Relaxed structures: F-43m CdSe(111)A on R-3m GeSb2Te4(0001)

4 cells of CdSe(111)A on 4 of GeSb2Te4(0001), with [1-10] along [1-210]; the film is strained by −1.4% and −1.4% in the plane and +1.3% along its normal. The learned potential PET-MAD placed the film on the substrate, for up to three pairs of terminations. DFT then relaxed up to 6 Å on each side of the interface, with the rest of the substrate held and the rest of the film rigid, and the same atoms of each slab alone.

The strained slab of F-43m CdSe(111)A alone (28 Cd and 28 Se atoms), relaxed in r2SCAN+rVV10:
56
Lattice="8.5197 0 0 -4.2598 7.3783 0 0 0 35.84" pbc="T T F"
Cd 1.944 1.34 6.635
Cd 6.537 1.357 6.633
Cd -0.036 4.731 6.635
Se 4.241 0.013 6.708
Se 2.352 3.849 6.683
Se 6.086 3.866 6.685
Se 4.236 7.11 6.678
Cd 2.129 3.715 9.326
Cd 6.336 3.718 9.328
Cd 4.236 7.356 9.322
Cd 4.238 0.011 9.381
Se -0.03 2.471 10.253
Se 4.231 2.47 10.301
Se -2.154 6.164 10.301
Se 2.103 6.161 10.301
Cd -0.025 2.466 12.927
Cd 4.235 2.466 12.927
Cd -2.154 6.155 12.927
Cd 2.105 6.155 12.927
Se 2.105 1.236 13.859
Se 6.365 1.236 13.859
Se -0.025 4.925 13.859
Se 4.235 4.925 13.859
Cd 2.105 1.236 16.501
Cd 6.365 1.236 16.501
Cd -0.025 4.925 16.501
Cd 4.235 4.925 16.501
Se 4.235 0.006 17.433
Se 8.495 0.006 17.433
Se 2.105 3.696 17.433
Se 6.365 3.696 17.433
Cd 4.235 0.006 20.075
Cd 8.495 0.006 20.075
Cd 2.105 3.696 20.075
Cd 6.365 3.696 20.075
Se -0.024 2.466 21.007
Se 4.235 2.466 21.007
Se -2.155 6.155 21.007
Se 2.105 6.155 21.007
Cd -0.025 2.466 23.649
Cd 4.235 2.466 23.649
Cd -2.154 6.155 23.649
Cd 2.105 6.155 23.649
Se 2.101 1.235 24.52
Se 6.37 1.234 24.521
Se 4.236 4.93 24.527
Se -0.023 4.924 24.693
Cd 6.537 1.125 27.136
Cd 1.951 1.153 27.135
Cd 4.262 5.123 27.146
Cd 0.013 4.918 27.394
Se 4.237 0.087 28.159
Se 2.209 3.65 28.18
Se 6.315 3.653 28.152
Se -0.01 0.017 28.363
Cd 4.277 2.457 29.214

The interface (28 Cd, 8 Ge, 16 Sb, 28 Se and 32 Te atoms), relaxed in r2SCAN+rVV10:
112
Lattice="8.5197 0 0 -4.2598 7.3783 0 0 0 64" pbc="T T F"
Te 0.002 2.46 6.865
Te 4.262 2.46 6.865
Te -2.128 6.149 6.865
Te 2.132 6.149 6.865
Sb 2.136 1.232 8.565
Sb 6.395 1.232 8.565
Sb 0.006 4.921 8.565
Sb 4.265 4.921 8.565
Te 0.001 0.002 10.575
Te 4.261 0.002 10.575
Te -2.129 3.692 10.575
Te 2.131 3.692 10.575
Ge 0 2.459 12.231
Ge 4.26 2.459 12.231
Ge -2.13 6.149 12.231
Ge 2.13 6.149 12.231
Te 2.13 1.23 13.92
Te 6.39 1.23 13.92
Te 0 4.919 13.92
Te 4.26 4.919 13.92
Sb 0 0 15.929
Sb 4.26 0 15.929
Sb -2.13 3.689 15.929
Sb 2.13 3.689 15.929
Te 0 2.459 17.629
Te 4.26 2.459 17.629
Te -2.13 6.149 17.629
Te 2.13 6.149 17.629
Te 2.13 1.23 20.584
Te 6.39 1.23 20.584
Te 0 4.919 20.584
Te 4.26 4.919 20.584
Sb 0 0 22.284
Sb 4.26 0 22.284
Sb -2.13 3.689 22.284
Sb 2.13 3.689 22.284
Te 0 2.459 24.293
Te 4.26 2.459 24.293
Te -2.13 6.149 24.293
Te 2.13 6.149 24.293
Ge 2.13 1.23 25.981
Ge 6.39 1.23 25.981
Ge 0 4.919 25.981
Ge 4.26 4.919 25.981
Te 4.314 0.009 27.62
Te 8.509 0.006 27.61
Te 6.409 3.636 27.62
Te 2.143 3.681 27.792
Sb -2.125 6.145 29.606
Sb -0.027 2.458 29.669
Sb 4.242 2.469 29.715
Sb 2.117 6.171 29.669
Te 2.131 1.112 31.326
Te -0.058 4.952 31.307
Te 4.36 4.975 31.325
Te 6.402 1.221 31.566
Se 2.125 3.686 33.211
Cd 6.372 1.232 34.561
Cd 2.117 1.417 34.755
Cd 0.156 4.821 34.756
Cd 4.082 4.821 34.758
Se -2.142 6.144 35.33
Se -0.133 2.387 35.748
Se 2.118 6.287 35.749
Se 4.365 2.387 35.758
Cd -2.169 6.152 38.099
Cd -0.06 2.451 38.355
Cd 4.239 2.452 38.364
Cd 2.09 6.175 38.357
Se 4.223 0.002 39.219
Se 8.483 0.002 39.219
Se 2.093 3.691 39.219
Se 6.353 3.691 39.219
Cd 4.223 0.002 41.861
Cd 8.483 0.002 41.861
Cd 2.093 3.691 41.861
Cd 6.353 3.691 41.861
Se 2.093 1.232 42.794
Se 6.353 1.232 42.794
Se -0.037 4.921 42.794
Se 4.223 4.921 42.794
Cd 2.093 1.232 45.435
Cd 6.353 1.232 45.435
Cd -0.037 4.921 45.435
Cd 4.223 4.921 45.435
Se -0.037 2.462 46.368
Se 4.223 2.462 46.368
Se -2.167 6.151 46.368
Se 2.093 6.151 46.368
Cd -0.037 2.462 49.01
Cd 4.223 2.462 49.01
Cd -2.167 6.151 49.01
Cd 2.093 6.151 49.01
Se 4.223 0.002 49.942
Se 8.483 0.002 49.942
Se 2.093 3.691 49.942
Se 6.353 3.691 49.942
Cd 4.21 0.015 52.583
Cd 8.495 0.019 52.583
Cd 2.093 3.686 52.584
Cd 6.351 3.7 52.576
Se 2.094 1.24 53.48
Se 6.352 1.228 53.523
Se -0.027 4.933 53.526
Se 4.212 4.936 53.527
Cd 2.095 1.25 56.129
Cd 6.355 1.722 56.111
Cd -0.443 4.7 56.118
Cd 4.632 4.699 56.117
Se 0.017 2.445 57.245
Se 4.173 2.443 57.243
Se -2.165 6.229 57.242

The strained slab of F-43m CdSe(111)A alone (28 Cd and 28 Se atoms), relaxed in r2SCAN+rVV10:
56
Lattice="8.5197 0 0 -4.2598 7.3783 0 0 0 38.4" pbc="T T F"
Se 2.081 3.698 7.016
Cd 2.079 1.479 8.61
Cd 0.161 4.812 8.612
Cd 3.999 4.807 8.613
Se -2.183 6.157 9.271
Cd 6.34 1.247 9.703
Se -0.01 2.495 9.923
Se 4.167 2.491 9.923
Se 2.08 6.121 9.921
Cd -2.188 6.15 12.127
Cd -0.054 2.462 12.529
Cd 4.202 2.462 12.529
Cd 2.074 6.148 12.527
Se 4.203 0.002 13.358
Se 8.463 0.002 13.358
Se 2.073 3.692 13.358
Se 6.333 3.692 13.358
Cd 4.203 0.002 16
Cd 8.463 0.002 16
Cd 2.073 3.691 16
Cd 6.333 3.691 16
Se 2.073 1.232 16.932
Se 6.333 1.232 16.932
Se -0.057 4.921 16.932
Se 4.203 4.921 16.932
Cd 2.073 1.232 19.574
Cd 6.333 1.232 19.574
Cd -0.057 4.921 19.574
Cd 4.203 4.921 19.574
Se -0.057 2.462 20.506
Se 4.203 2.462 20.506
Se -2.187 6.151 20.506
Se 2.073 6.151 20.506
Cd -0.057 2.462 23.148
Cd 4.203 2.462 23.148
Cd -2.187 6.151 23.148
Cd 2.073 6.151 23.148
Se 4.203 0.002 24.08
Se 8.463 0.002 24.08
Se 2.073 3.692 24.08
Se 6.333 3.692 24.08
Cd 4.19 0.015 26.721
Cd 8.475 0.019 26.721
Cd 2.073 3.686 26.722
Cd 6.331 3.7 26.715
Se 2.074 1.24 27.618
Se 6.332 1.228 27.662
Se -0.047 4.933 27.664
Se 4.192 4.937 27.666
Cd 6.335 1.722 30.25
Cd 2.075 1.25 30.267
Cd -0.463 4.7 30.257
Cd 4.612 4.699 30.256
Se -0.003 2.445 31.384
Se 4.153 2.443 31.381
Se -2.185 6.229 31.38
